Relaxed structures from a DFT study of an adlayer of atomic Co on Si-terminated CoSi2(111)

They can include metastable forms and reference structures, such as a clean host or a free molecule. Learned potentials proposed many of the starting structures, and made any amorphous part.

A slab (Co54Si72, net moment 17.4 μB), relaxed in rev-vdW-DF2 with the first 54 atoms held:
126
Lattice="11.3475 0 0 -5.6737 9.8272 0 0 0 27.5" pbc="T T F"
Si 0 2.184 6
Si 3.783 2.184 6
Si 7.565 2.184 6
Si -1.891 5.46 6
Si 1.891 5.46 6
Si 5.674 5.46 6
Si -3.782 8.735 6
Si 0 8.735 6
Si 3.783 8.735 6
Co 1.891 1.092 6.772
Co 5.674 1.092 6.772
Co 9.456 1.092 6.772
Co 0 4.368 6.772
Co 3.783 4.368 6.772
Co 7.565 4.368 6.772
Co -1.891 7.643 6.772
Co 1.891 7.643 6.772
Co 5.674 7.643 6.772
Si 0 0 7.544
Si 3.783 0 7.544
Si 7.565 0 7.544
Si -1.891 3.276 7.544
Si 1.891 3.276 7.544
Si 5.674 3.276 7.544
Si -3.783 6.552 7.544
Si 0 6.552 7.544
Si 3.783 6.552 7.544
Si 1.891 1.092 9.088
Si 5.674 1.092 9.088
Si 9.456 1.092 9.088
Si 0 4.368 9.088
Si 3.783 4.368 9.088
Si 7.565 4.368 9.088
Si -1.891 7.643 9.088
Si 1.891 7.643 9.088
Si 5.674 7.643 9.088
Co 0 0 9.861
Co 3.783 0 9.861
Co 7.565 0 9.861
Co -1.891 3.276 9.861
Co 1.891 3.276 9.861
Co 5.674 3.276 9.861
Co -3.783 6.552 9.861
Co 0 6.552 9.861
Co 3.783 6.552 9.861
Si 0 2.184 10.633
Si 3.783 2.184 10.633
Si 7.565 2.184 10.633
Si -1.891 5.46 10.633
Si 1.891 5.46 10.633
Si 5.674 5.46 10.633
Si -3.782 8.735 10.633
Si 0 8.735 10.633
Si 3.783 8.735 10.633
Si -1.87 3.261 12.175
Si 1.908 3.26 12.175
Si 5.7 3.272 12.17
Si -3.754 6.536 12.179
Si 0.02 6.535 12.166
Si 3.796 6.537 12.181
Si -5.658 9.825 12.176
Si -1.875 9.812 12.182
Si 1.918 9.811 12.178
Co 3.817 2.183 12.94
Co 7.574 2.177 12.943
Co 0.019 8.709 12.944
Co 0.013 2.175 12.974
Co -1.85 5.442 12.96
Co 1.883 5.441 12.962
Co 5.695 5.447 12.958
Co -3.787 8.728 12.96
Co 3.816 8.727 12.967
Si 5.69 1.064 13.746
Si 1.924 1.099 13.75
Si 9.449 1.093 13.769
Si 0.012 4.337 13.826
Si 3.785 4.373 13.75
Si 7.595 4.365 13.753
Si -1.898 7.64 13.751
Si 1.925 7.638 13.759
Si 5.683 7.612 13.793
Si -0.002 2.111 15.225
Si 3.878 2.226 15.189
Si 7.521 2.219 15.204
Si 5.702 5.38 15.218
Si -1.83 5.478 15.206
Si 1.857 5.489 15.204
Si 0.02 8.642 15.18
Si -3.836 8.763 15.213
Si 3.86 8.757 15.227
Co 2.007 1.155 16.047
Co 5.706 1.009 16.059
Co 9.366 1.129 16.091
Co 3.753 4.405 16.072
Co 7.637 4.375 16.073
Co 5.68 7.525 16.144
Co -1.952 7.657 16.062
Co 1.98 7.665 16.092
Co 0.007 4.278 16.224
Si 3.781 0.003 17.255
Co 0.034 1.933 17.43
Co 3.946 2.298 17.419
Co -1.854 5.494 17.421
Co 1.876 5.48 17.409
Co 0.029 8.628 17.375
Co -3.926 8.813 17.422
Co 3.924 8.824 17.448
Co 7.43 2.251 17.455
Co 5.705 5.241 17.454
Si -1.796 3.242 17.589
Si 1.833 3.236 17.618
Si 7.572 0.004 17.675
Si 3.855 6.566 17.695
Si 7.545 6.575 17.728
Si 0.002 6.479 18.085
Co 3.68 4.383 18.543
Co 7.711 4.36 18.538
Co 1.974 7.656 18.537
Co -1.932 7.781 18.539
Co 5.569 0.927 18.589
Co 2.112 1.096 18.566
Co 9.366 1.17 18.578
Si 5.697 3.229 18.631
Si -5.647 9.8 18.617
Co 5.689 7.51 18.652
Co -1.889 9.793 19.615

A slab (Co60Si72, net moment 29.4 μB), relaxed in rev-vdW-DF2 with the first 54 atoms held:
132
Lattice="11.3475 0 0 -5.6737 9.8272 0 0 0 27.5" pbc="T T F"
Si 0 2.184 6
Si 3.783 2.184 6
Si 7.565 2.184 6
Si -1.891 5.46 6
Si 1.891 5.46 6
Si 5.674 5.46 6
Si -3.782 8.735 6
Si 0 8.735 6
Si 3.783 8.735 6
Co 1.891 1.092 6.772
Co 5.674 1.092 6.772
Co 9.456 1.092 6.772
Co 0 4.368 6.772
Co 3.783 4.368 6.772
Co 7.565 4.368 6.772
Co -1.891 7.643 6.772
Co 1.891 7.643 6.772
Co 5.674 7.643 6.772
Si 0 0 7.544
Si 3.783 0 7.544
Si 7.565 0 7.544
Si -1.891 3.276 7.544
Si 1.891 3.276 7.544
Si 5.674 3.276 7.544
Si -3.783 6.552 7.544
Si 0 6.552 7.544
Si 3.783 6.552 7.544
Si 1.891 1.092 9.088
Si 5.674 1.092 9.088
Si 9.456 1.092 9.088
Si 0 4.368 9.088
Si 3.783 4.368 9.088
Si 7.565 4.368 9.088
Si -1.891 7.643 9.088
Si 1.891 7.643 9.088
Si 5.674 7.643 9.088
Co 0 0 9.861
Co 3.783 0 9.861
Co 7.565 0 9.861
Co -1.891 3.276 9.861
Co 1.891 3.276 9.861
Co 5.674 3.276 9.861
Co -3.783 6.552 9.861
Co 0 6.552 9.861
Co 3.783 6.552 9.861
Si 0 2.184 10.633
Si 3.783 2.184 10.633
Si 7.565 2.184 10.633
Si -1.891 5.46 10.633
Si 1.891 5.46 10.633
Si 5.674 5.46 10.633
Si -3.782 8.735 10.633
Si 0 8.735 10.633
Si 3.783 8.735 10.633
Si -1.87 3.256 12.187
Si 1.912 3.256 12.187
Si 5.695 3.256 12.187
Si -3.761 6.54 12.18
Si 0.022 6.54 12.18
Si 3.804 6.54 12.18
Si -5.652 9.821 12.172
Si -1.87 9.821 12.172
Si 1.913 9.821 12.172
Co -1.872 5.447 12.946
Co 1.91 5.447 12.946
Co 5.693 5.447 12.946
Co -3.763 8.733 12.938
Co 0.02 8.733 12.938
Co 3.802 8.733 12.938
Co 0.019 2.164 12.97
Co 3.801 2.164 12.97
Co 7.584 2.164 12.97
Si 0.015 4.348 13.74
Si 3.798 4.348 13.74
Si 7.58 4.348 13.74
Si -1.876 7.644 13.734
Si 1.907 7.644 13.734
Si 5.689 7.644 13.734
Si 1.906 1.084 13.768
Si 5.689 1.084 13.768
Si 9.471 1.084 13.768
Si 0.017 2.114 15.242
Si 3.799 2.114 15.242
Si 7.582 2.114 15.242
Si -1.873 5.481 15.203
Si 1.909 5.481 15.203
Si 5.691 5.481 15.203
Si -3.764 8.748 15.188
Si 0.018 8.748 15.188
Si 3.8 8.748 15.188
Co 0.018 4.365 16.045
Co 3.8 4.364 16.045
Co 7.583 4.364 16.045
Co -1.873 7.648 16.041
Co 1.909 7.648 16.041
Co 5.692 7.648 16.041
Co 1.908 1.057 16.113
Co 5.691 1.057 16.113
Co 9.474 1.057 16.113
Si -1.874 3.275 16.862
Si 1.908 3.275 16.862
Si 5.691 3.275 16.864
Si -3.764 6.53 16.855
Si 0.018 6.529 16.857
Si 3.801 6.53 16.856
Co -3.768 8.689 17.445
Co 0.015 8.689 17.445
Co 3.797 8.689 17.445
Co 0.017 2.213 17.566
Co 3.8 2.212 17.565
Co 7.583 2.212 17.565
Co -1.872 5.475 17.578
Co 1.911 5.475 17.578
Co 5.693 5.475 17.578
Si 0.014 -0.001 17.674
Si 3.797 -0.001 17.676
Si 7.579 -0.001 17.677
Co 1.906 1.071 18.626
Co 5.689 1.072 18.625
Co 9.472 1.071 18.626
Co 0.021 4.373 18.592
Co 3.803 4.372 18.592
Co 7.585 4.372 18.592
Co -1.878 7.642 18.573
Co 1.905 7.642 18.573
Co 5.687 7.643 18.573
Co -1.869 3.293 19.171
Co 1.913 3.293 19.171
Co 5.695 3.293 19.172
Co -3.769 6.536 19.184
Co 0.014 6.536 19.186
Co 3.796 6.536 19.184

A slab (Co60Si72, net moment 30.4 μB), relaxed in rev-vdW-DF2 with the first 54 atoms held:
132
Lattice="11.3475 0 0 -5.6737 9.8272 0 0 0 27.5" pbc="T T F"
Si 0 2.184 6
Si 3.783 2.184 6
Si 7.565 2.184 6
Si -1.891 5.46 6
Si 1.891 5.46 6
Si 5.674 5.46 6
Si -3.782 8.735 6
Si 0 8.735 6
Si 3.783 8.735 6
Co 1.891 1.092 6.772
Co 5.674 1.092 6.772
Co 9.456 1.092 6.772
Co 0 4.368 6.772
Co 3.783 4.368 6.772
Co 7.565 4.368 6.772
Co -1.891 7.643 6.772
Co 1.891 7.643 6.772
Co 5.674 7.643 6.772
Si 0 0 7.544
Si 3.783 0 7.544
Si 7.565 0 7.544
Si -1.891 3.276 7.544
Si 1.891 3.276 7.544
Si 5.674 3.276 7.544
Si -3.783 6.552 7.544
Si 0 6.552 7.544
Si 3.783 6.552 7.544
Si 1.891 1.092 9.088
Si 5.674 1.092 9.088
Si 9.456 1.092 9.088
Si 0 4.368 9.088
Si 3.783 4.368 9.088
Si 7.565 4.368 9.088
Si -1.891 7.643 9.088
Si 1.891 7.643 9.088
Si 5.674 7.643 9.088
Co 0 0 9.861
Co 3.783 0 9.861
Co 7.565 0 9.861
Co -1.891 3.276 9.861
Co 1.891 3.276 9.861
Co 5.674 3.276 9.861
Co -3.783 6.552 9.861
Co 0 6.552 9.861
Co 3.783 6.552 9.861
Si 0 2.184 10.633
Si 3.783 2.184 10.633
Si 7.565 2.184 10.633
Si -1.891 5.46 10.633
Si 1.891 5.46 10.633
Si 5.674 5.46 10.633
Si -3.782 8.735 10.633
Si 0 8.735 10.633
Si 3.783 8.735 10.633
Si -1.874 3.267 12.178
Si 1.917 3.258 12.177
Si 5.693 3.267 12.186
Si -3.765 6.539 12.184
Si 0.027 6.535 12.18
Si 3.811 6.532 12.183
Si -5.645 9.809 12.169
Si -1.872 9.819 12.178
Si 1.913 9.817 12.168
Co 0.023 2.163 12.94
Co 0.025 8.725 12.934
Co 3.803 8.729 12.939
Co 3.8 2.177 12.964
Co 7.578 2.165 12.962
Co 1.916 5.435 12.954
Co 5.699 5.449 12.975
Co -1.874 5.461 12.95
Co -3.764 8.72 12.958
Si 9.47 1.089 13.737
Si 0.015 4.35 13.735
Si 1.914 7.626 13.729
Si 1.916 1.076 13.76
Si 5.677 1.086 13.757
Si 7.584 4.345 13.76
Si 3.804 4.353 13.77
Si 5.686 7.644 13.766
Si -1.872 7.653 13.765
Si 0.032 2.124 15.159
Si 3.79 2.147 15.236
Si 7.562 2.105 15.214
Si 1.896 5.438 15.212
Si -1.871 5.479 15.189
Si 5.716 5.464 15.232
Si -3.781 8.75 15.241
Si 0.064 8.758 15.176
Si 3.789 8.786 15.177
Co -0.022 4.342 16.049
Co 1.922 7.612 16.033
Co 1.957 1.029 16.106
Co 5.613 1.033 16.098
Co 9.48 1.104 16.092
Co 7.643 4.331 16.083
Co 3.81 4.366 16.085
Co -1.857 7.736 16.096
Co 5.678 7.684 16.09
Si 0.025 6.549 16.739
Si -3.756 6.563 16.762
Si 5.758 3.228 16.902
Si 1.877 3.26 16.871
Si 3.795 6.598 16.925
Co -0.018 2.135 17.346
Co 7.611 2.042 17.444
Co 3.694 8.849 17.398
Co 5.704 5.447 17.546
Co -1.854 5.517 17.5
Co 0.112 8.723 17.468
Co 3.801 2.229 17.582
Co 1.895 5.447 17.555
Co -3.772 8.691 17.606
Si -1.892 3.293 17.84
Si 5.689 9.773 17.854
Si 3.804 0.005 17.956
Si 7.597 0.007 18.487
Co 1.827 1.392 18.602
Co 5.383 7.517 18.644
Co 9.566 1.135 18.659
Co 5.673 1.273 18.692
Co 0.198 4.126 18.71
Co 7.421 4.172 18.699
Co 2.162 7.524 18.708
Co -1.829 7.606 18.721
Co 0.11 6.439 19.03
Co 7.479 6.493 19.034
Co 2.552 3.683 19.066
Co 5.084 3.651 19.07
Co 3.795 5.771 19.084
Co -1.88 5.117 19.725
Co 0.099 8.824 19.719

A slab (Co60Si72, net moment 29.2 μB), relaxed in rev-vdW-DF2 with the first 54 atoms held:
132
Lattice="11.3475 0 0 -5.6737 9.8272 0 0 0 27.5" pbc="T T F"
Si 0 2.184 6
Si 3.783 2.184 6
Si 7.565 2.184 6
Si -1.891 5.46 6
Si 1.891 5.46 6
Si 5.674 5.46 6
Si -3.782 8.735 6
Si 0 8.735 6
Si 3.783 8.735 6
Co 1.891 1.092 6.772
Co 5.674 1.092 6.772
Co 9.456 1.092 6.772
Co 0 4.368 6.772
Co 3.783 4.368 6.772
Co 7.565 4.368 6.772
Co -1.891 7.643 6.772
Co 1.891 7.643 6.772
Co 5.674 7.643 6.772
Si 0 0 7.544
Si 3.783 0 7.544
Si 7.565 0 7.544
Si -1.891 3.276 7.544
Si 1.891 3.276 7.544
Si 5.674 3.276 7.544
Si -3.783 6.552 7.544
Si 0 6.552 7.544
Si 3.783 6.552 7.544
Si 1.891 1.092 9.088
Si 5.674 1.092 9.088
Si 9.456 1.092 9.088
Si 0 4.368 9.088
Si 3.783 4.368 9.088
Si 7.565 4.368 9.088
Si -1.891 7.643 9.088
Si 1.891 7.643 9.088
Si 5.674 7.643 9.088
Co 0 0 9.861
Co 3.783 0 9.861
Co 7.565 0 9.861
Co -1.891 3.276 9.861
Co 1.891 3.276 9.861
Co 5.674 3.276 9.861
Co -3.783 6.552 9.861
Co 0 6.552 9.861
Co 3.783 6.552 9.861
Si 0 2.184 10.633
Si 3.783 2.184 10.633
Si 7.565 2.184 10.633
Si -1.891 5.46 10.633
Si 1.891 5.46 10.633
Si 5.674 5.46 10.633
Si -3.782 8.735 10.633
Si 0 8.735 10.633
Si 3.783 8.735 10.633
Si -1.864 3.262 12.184
Si 1.912 3.263 12.186
Si 5.693 3.264 12.171
Si -3.761 6.539 12.182
Si 0.025 6.534 12.184
Si 3.8 6.538 12.187
Si -5.654 9.819 12.187
Si -1.871 9.816 12.171
Si 1.918 9.811 12.166
Co 7.585 2.164 12.937
Co 5.692 5.445 12.946
Co -3.761 8.726 12.946
Co 0.027 8.728 12.937
Co 0.023 2.178 12.967
Co 3.802 2.172 12.953
Co -1.871 5.448 12.953
Co 1.908 5.442 12.967
Co 3.795 8.728 12.955
Si 5.686 1.085 13.742
Si 7.582 4.351 13.74
Si -1.869 7.637 13.739
Si 5.685 7.637 13.745
Si 1.906 1.085 13.759
Si 9.479 1.084 13.756
Si 0.015 4.359 13.765
Si 3.796 4.357 13.759
Si 1.909 7.628 13.755
Si 7.555 2.136 15.161
Si 0.016 2.162 15.249
Si 3.826 2.158 15.201
Si 5.693 5.416 15.213
Si -1.89 5.458 15.209
Si 1.919 5.456 15.248
Si -3.736 8.74 15.214
Si 3.76 8.747 15.234
Si 0.036 8.769 15.16
Co 7.558 4.331 16.047
Co 5.684 7.637 16.037
Co -1.863 7.667 16.047
Co 1.921 1.058 16.077
Co 5.665 1.098 16.112
Co 9.489 1.084 16.076
Co 0 4.367 16.095
Co 3.828 4.356 16.076
Co 1.913 7.619 16.076
Si 7.562 6.553 16.726
Si 1.899 3.272 16.851
Si 3.824 6.537 16.86
Si -5.642 9.799 16.862
Si -1.863 3.267 17.161
Si 0.021 6.533 17.165
Co 7.562 2.138 17.349
Co 0.036 8.761 17.347
Co 3.781 2.183 17.451
Co -1.956 5.498 17.509
Co 1.963 5.433 17.647
Co 5.739 5.466 17.578
Co -3.759 8.675 17.578
Co 3.822 8.71 17.582
Co 0.06 2.135 17.653
Si 5.708 3.252 17.782
Si -1.857 9.807 17.785
Si 1.915 9.812 17.867
Co 1.933 1.082 18.644
Co 5.694 1.079 18.601
Co 9.442 1.199 18.624
Co 7.72 4.218 18.632
Co 3.811 4.333 18.64
Co -0.063 4.405 18.609
Co -1.686 7.584 18.633
Co 1.786 7.602 18.627
Co 5.707 7.621 18.606
Co -3.679 6.49 19.042
Co 11.33 0.007 19.162
Co 1.844 3.301 19.161
Co 3.763 6.56 19.159
Co -1.738 3.269 19.532
Co 0.077 6.421 19.538

A slab (Co60Si72, net moment 30.1 μB), relaxed in rev-vdW-DF2 with the first 54 atoms held:
132
Lattice="11.3475 0 0 -5.6737 9.8272 0 0 0 27.5" pbc="T T F"
Si 0 2.184 6
Si 3.783 2.184 6
Si 7.565 2.184 6
Si -1.891 5.46 6
Si 1.891 5.46 6
Si 5.674 5.46 6
Si -3.782 8.735 6
Si 0 8.735 6
Si 3.783 8.735 6
Co 1.891 1.092 6.772
Co 5.674 1.092 6.772
Co 9.456 1.092 6.772
Co 0 4.368 6.772
Co 3.783 4.368 6.772
Co 7.565 4.368 6.772
Co -1.891 7.643 6.772
Co 1.891 7.643 6.772
Co 5.674 7.643 6.772
Si 0 0 7.544
Si 3.783 0 7.544
Si 7.565 0 7.544
Si -1.891 3.276 7.544
Si 1.891 3.276 7.544
Si 5.674 3.276 7.544
Si -3.783 6.552 7.544
Si 0 6.552 7.544
Si 3.783 6.552 7.544
Si 1.891 1.092 9.088
Si 5.674 1.092 9.088
Si 9.456 1.092 9.088
Si 0 4.368 9.088
Si 3.783 4.368 9.088
Si 7.565 4.368 9.088
Si -1.891 7.643 9.088
Si 1.891 7.643 9.088
Si 5.674 7.643 9.088
Co 0 0 9.861
Co 3.783 0 9.861
Co 7.565 0 9.861
Co -1.891 3.276 9.861
Co 1.891 3.276 9.861
Co 5.674 3.276 9.861
Co -3.783 6.552 9.861
Co 0 6.552 9.861
Co 3.783 6.552 9.861
Si 0 2.184 10.633
Si 3.783 2.184 10.633
Si 7.565 2.184 10.633
Si -1.891 5.46 10.633
Si 1.891 5.46 10.633
Si 5.674 5.46 10.633
Si -3.782 8.735 10.633
Si 0 8.735 10.633
Si 3.783 8.735 10.633
Si -1.873 3.267 12.177
Si 1.916 3.263 12.174
Si 5.686 3.268 12.182
Si -3.766 6.542 12.18
Si 0.023 6.54 12.181
Si 3.805 6.536 12.181
Si -5.645 9.811 12.171
Si -1.87 9.815 12.181
Si 1.909 9.816 12.178
Co 0.029 2.168 12.943
Co -1.876 5.461 12.948
Co 3.805 8.728 12.942
Co 3.795 2.175 12.958
Co 7.57 2.174 12.951
Co 1.909 5.442 12.95
Co 5.693 5.453 12.966
Co -3.762 8.719 12.964
Co 0.021 8.723 12.953
Si 9.467 1.096 13.718
Si 0.009 4.349 13.739
Si 7.58 4.358 13.743
Si 1.913 7.634 13.74
Si 1.909 1.073 13.762
Si 5.678 1.083 13.757
Si 3.799 4.356 13.755
Si -1.878 7.648 13.771
Si 5.693 7.64 13.757
Si 0.042 2.128 15.18
Si 3.763 2.151 15.218
Si 7.568 2.167 15.2
Si 1.873 5.424 15.198
Si -1.867 5.473 15.179
Si 5.711 5.464 15.221
Si -3.776 8.745 15.25
Si 0.018 8.724 15.228
Si 3.842 8.791 15.176
Co 9.463 1.138 16.035
Co 1.923 7.622 16.046
Co 1.949 1.023 16.119
Co 5.616 1.041 16.09
Co -0.027 4.344 16.062
Co 7.617 4.335 16.071
Co 3.804 4.368 16.061
Co -1.847 7.733 16.117
Co 5.686 7.67 16.089
Si -3.771 6.557 16.773
Si 1.875 9.803 16.756
Si 5.737 3.25 16.866
Si 1.859 3.254 16.887
Si 0.029 6.564 16.856
Si 3.813 6.579 16.893
Co -0.025 2.126 17.395
Co -1.887 5.492 17.446
Co 3.784 8.823 17.426
Co 7.603 2.098 17.499
Co 3.797 2.239 17.542
Co 1.92 5.441 17.511
Co 5.698 5.44 17.548
Co -3.752 8.672 17.613
Co 0.096 8.719 17.676
Si -1.872 3.312 17.892
Si -1.862 9.826 17.896
Si -5.607 9.774 17.961
Co 9.467 1.081 18.604
Co 1.88 1.363 18.61
Co 5.721 1.349 18.652
Co 0.192 4.213 18.69
Co 7.415 4.196 18.737
Co -1.818 7.481 18.685
Co 2.255 7.514 18.679
Co 5.383 7.484 18.685
Co 2.528 3.668 19.074
Co 5.062 3.651 19.061
Co 3.79 5.742 19.081
Co 0.226 6.497 19.14
Co 7.465 6.495 19.055
Co 1.854 9.764 19.069
Co -1.858 5.162 19.708

A slab (Co62Si72, net moment 30.9 μB), relaxed in rev-vdW-DF2 with the first 54 atoms held:
134
Lattice="11.3475 0 0 -5.6737 9.8272 0 0 0 27.5" pbc="T T F"
Si 0 2.184 6
Si 3.783 2.184 6
Si 7.565 2.184 6
Si -1.891 5.46 6
Si 1.891 5.46 6
Si 5.674 5.46 6
Si -3.782 8.735 6
Si 0 8.735 6
Si 3.783 8.735 6
Co 1.891 1.092 6.772
Co 5.674 1.092 6.772
Co 9.456 1.092 6.772
Co 0 4.368 6.772
Co 3.783 4.368 6.772
Co 7.565 4.368 6.772
Co -1.891 7.643 6.772
Co 1.891 7.643 6.772
Co 5.674 7.643 6.772
Si 0 0 7.544
Si 3.783 0 7.544
Si 7.565 0 7.544
Si -1.891 3.276 7.544
Si 1.891 3.276 7.544
Si 5.674 3.276 7.544
Si -3.783 6.552 7.544
Si 0 6.552 7.544
Si 3.783 6.552 7.544
Si 1.891 1.092 9.088
Si 5.674 1.092 9.088
Si 9.456 1.092 9.088
Si 0 4.368 9.088
Si 3.783 4.368 9.088
Si 7.565 4.368 9.088
Si -1.891 7.643 9.088
Si 1.891 7.643 9.088
Si 5.674 7.643 9.088
Co 0 0 9.861
Co 3.783 0 9.861
Co 7.565 0 9.861
Co -1.891 3.276 9.861
Co 1.891 3.276 9.861
Co 5.674 3.276 9.861
Co -3.783 6.552 9.861
Co 0 6.552 9.861
Co 3.783 6.552 9.861
Si 0 2.184 10.633
Si 3.783 2.184 10.633
Si 7.565 2.184 10.633
Si -1.891 5.46 10.633
Si 1.891 5.46 10.633
Si 5.674 5.46 10.633
Si -3.782 8.735 10.633
Si 0 8.735 10.633
Si 3.783 8.735 10.633
Si -1.882 3.265 12.184
Si 1.912 3.273 12.186
Si 5.694 3.261 12.173
Si -3.75 6.528 12.179
Si 0.013 6.54 12.187
Si 3.813 6.521 12.18
Si -5.64 9.822 12.175
Si -1.866 9.82 12.176
Si 1.908 9.815 12.177
Co 0.019 2.18 12.949
Co 3.804 2.175 12.94
Co -3.75 8.726 12.933
Co 3.815 8.716 12.912
Co 7.561 2.168 12.97
Co -1.872 5.442 12.986
Co 5.709 5.43 12.961
Co 1.907 5.458 12.957
Co 0.011 8.732 12.958
Si 1.908 1.097 13.738
Si 9.468 1.092 13.705
Si 3.796 4.356 13.742
Si 1.9 7.646 13.725
Si 5.707 7.62 13.717
Si 5.667 1.081 13.778
Si 7.591 4.342 13.798
Si 0.021 4.358 13.759
Si -1.865 7.628 13.77
Si 3.834 8.731 15.127
Si 7.499 2.147 15.224
Si 0.004 2.172 15.228
Si 3.822 2.17 15.205
Si 5.733 5.421 15.232
Si 1.91 5.476 15.235
Si -3.732 8.716 15.16
Si -0.029 8.777 15.231
Si -1.904 5.463 15.261
Co 9.426 1.047 16.006
Co 5.711 7.608 16.007
Co 1.908 7.74 16.041
Co 1.942 1.083 16.055
Co 0.035 4.341 16.093
Co 7.6 4.341 16.145
Co 3.8 4.355 16.052
Co -1.877 7.636 16.115
Co 5.608 1.069 16.15
Si 3.771 6.534 16.718
Si -0.005 0.149 16.807
Si 0.127 6.546 16.866
Si -1.818 3.188 17.011
Si 1.789 3.308 16.968
Si -3.694 6.429 17.045
Si 5.733 3.261 17.304
Co -3.892 8.732 17.411
Co 3.869 8.691 17.402
Co 7.638 2.127 17.451
Co 3.678 2.289 17.536
Si 3.715 0.033 17.587
Co -1.659 5.389 17.611
Co 5.642 5.473 17.582
Co 0 8.685 17.585
Si 1.973 9.802 17.734
Co 9.936 1.157 18.406
Co 3.286 4.989 18.378
Co 2.109 7.203 18.445
Co 1.395 1.201 18.489
Co -0.069 3.076 18.48
Co 0.956 5.095 18.488
Co -2.19 7.547 18.601
Co 5.643 1.143 18.698
Co 4.441 6.966 19.062
Co 6.812 7.078 19.105
Co 5.651 9.095 19.059
Co -0.121 6.927 19.325
Co 2.201 3.238 19.386
Co 4.721 3.443 19.392
Co 3.51 1.361 19.737
Co 1.125 8.96 19.75
Co 3.392 9.023 19.666
Co -1.099 9.141 19.845
Co -3.458 9.16 19.76

A slab (Co62Si72, net moment 32.9 μB), relaxed in rev-vdW-DF2 with the first 54 atoms held:
134
Lattice="11.3475 0 0 -5.6737 9.8272 0 0 0 27.5" pbc="T T F"
Si 0 2.184 6
Si 3.783 2.184 6
Si 7.565 2.184 6
Si -1.891 5.46 6
Si 1.891 5.46 6
Si 5.674 5.46 6
Si -3.782 8.735 6
Si 0 8.735 6
Si 3.783 8.735 6
Co 1.891 1.092 6.772
Co 5.674 1.092 6.772
Co 9.456 1.092 6.772
Co 0 4.368 6.772
Co 3.783 4.368 6.772
Co 7.565 4.368 6.772
Co -1.891 7.643 6.772
Co 1.891 7.643 6.772
Co 5.674 7.643 6.772
Si 0 0 7.544
Si 3.783 0 7.544
Si 7.565 0 7.544
Si -1.891 3.276 7.544
Si 1.891 3.276 7.544
Si 5.674 3.276 7.544
Si -3.783 6.552 7.544
Si 0 6.552 7.544
Si 3.783 6.552 7.544
Si 1.891 1.092 9.088
Si 5.674 1.092 9.088
Si 9.456 1.092 9.088
Si 0 4.368 9.088
Si 3.783 4.368 9.088
Si 7.565 4.368 9.088
Si -1.891 7.643 9.088
Si 1.891 7.643 9.088
Si 5.674 7.643 9.088
Co 0 0 9.861
Co 3.783 0 9.861
Co 7.565 0 9.861
Co -1.891 3.276 9.861
Co 1.891 3.276 9.861
Co 5.674 3.276 9.861
Co -3.783 6.552 9.861
Co 0 6.552 9.861
Co 3.783 6.552 9.861
Si 0 2.184 10.633
Si 3.783 2.184 10.633
Si 7.565 2.184 10.633
Si -1.891 5.46 10.633
Si 1.891 5.46 10.633
Si 5.674 5.46 10.633
Si -3.782 8.735 10.633
Si 0 8.735 10.633
Si 3.783 8.735 10.633
Si -1.874 3.259 12.18
Si 1.914 3.257 12.179
Si 5.702 3.261 12.183
Si -3.755 6.536 12.177
Si 0.02 6.54 12.179
Si 3.819 6.545 12.186
Si -5.649 9.818 12.177
Si -1.878 9.808 12.176
Si 1.916 9.82 12.183
Co 3.805 2.159 12.936
Co 1.914 5.448 12.931
Co -3.769 8.718 12.945
Co 0.011 8.731 12.936
Co 0.023 2.169 12.959
Co 7.579 2.168 12.98
Co 5.713 5.447 12.958
Co -1.871 5.45 12.958
Co 3.812 8.74 12.956
Si 0.018 4.357 13.723
Si 3.805 4.352 13.704
Si 1.907 7.641 13.703
Si 1.905 1.081 13.756
Si 5.69 1.081 13.774
Si 9.475 1.1 13.766
Si 7.599 4.35 13.766
Si -1.876 7.63 13.755
Si 5.688 7.631 13.758
Si 3.794 2.13 15.192
Si 0.042 2.157 15.226
Si 1.877 5.428 15.193
Si 5.762 5.428 15.211
Si -1.873 5.475 15.225
Si -3.747 8.733 15.185
Si -0.021 8.738 15.191
Si 3.819 8.792 15.211
Si 7.569 2.164 15.255
Co -0.015 4.334 16.033
Co 3.824 4.329 15.992
Co 1.9 7.662 15.99
Co 5.637 1.048 16.123
Co 1.944 1.067 16.089
Co 9.484 1.136 16.11
Co 7.64 4.334 16.111
Co 5.663 7.613 16.067
Co -1.866 7.663 16.087
Si 3.719 6.492 16.678
Si 1.917 3.418 16.912
Si 0.157 6.469 16.912
Si 7.58 0.029 16.974
Si -0.028 0.057 16.968
Si 5.726 3.24 16.968
Si -3.726 6.464 16.97
Co 0.072 2.28 17.536
Co 3.748 2.252 17.545
Co -1.75 5.44 17.534
Co 5.599 5.431 17.55
Co 0.061 8.638 17.541
Co -3.856 8.67 17.454
Co 7.631 2.199 17.587
Co 3.74 8.648 17.554
Si -1.888 9.808 17.566
Si -1.813 3.299 17.955
Co 0.716 4.758 18.434
Co 3.273 4.845 18.381
Co 2.073 6.923 18.381
Co 9.589 0.877 18.637
Co 1.752 0.973 18.599
Co 5.76 1.119 18.644
Co 7.465 4.553 18.638
Co -2.042 7.551 18.596
Co 4.446 6.909 18.964
Co 6.902 6.93 19.12
Co 5.691 9.03 19.12
Co 5.171 3.457 19.173
Co 1.813 9.254 19.178
Co 2.174 3.074 19.332
Co -0.013 6.862 19.328
Co 3.75 1.34 19.797
Co -3.275 9.005 19.847
Co -0.725 9.094 19.794
